Relaxed crystal structures

K2SnBr6 (Fm-3m), relaxed in r2SCAN+rVV10:
{"group": "Fm-3m", "cell": {"a": 10.494}, "sites": [["K", "8c", 0.25, 0.25, 0.25], ["Sn", "4a", 0, 0, 0], ["Br", "24e", 0.2485, 0, 0]]}

Cs2SnBr6 (Fm-3m), relaxed in r2SCAN+rVV10:
{"group": "Fm-3m", "cell": {"a": 10.778}, "sites": [["Cs", "8c", 0.25, 0.25, 0.25], ["Sn", "4a", 0, 0, 0], ["Br", "24e", 0.2434, 0, 0]]}

Cs2HfI6 (Fm-3m), relaxed in r2SCAN+rVV10:
{"group": "Fm-3m", "cell": {"a": 11.58}, "sites": [["Cs", "8c", 0.25, 0.25, 0.25], ["Hf", "4a", 0, 0, 0], ["I", "24e", 0.2456, 0, 0]]}

Cs2SiBr6 (Fm-3m), relaxed in r2SCAN+rVV10:
{"group": "Fm-3m", "cell": {"a": 10.565}, "sites": [["Cs", "8c", 0.25, 0.25, 0.25], ["Si", "4a", 0, 0, 0], ["Br", "24e", 0.2293, 0, 0]]}

In2HfBr6 (Fm-3m), relaxed in r2SCAN+rVV10:
{"group": "Fm-3m", "cell": {"a": 10.402}, "sites": [["In", "8c", 0.25, 0.25, 0.25], ["Hf", "4a", 0, 0, 0], ["Br", "24e", 0.2496, 0, 0]]}
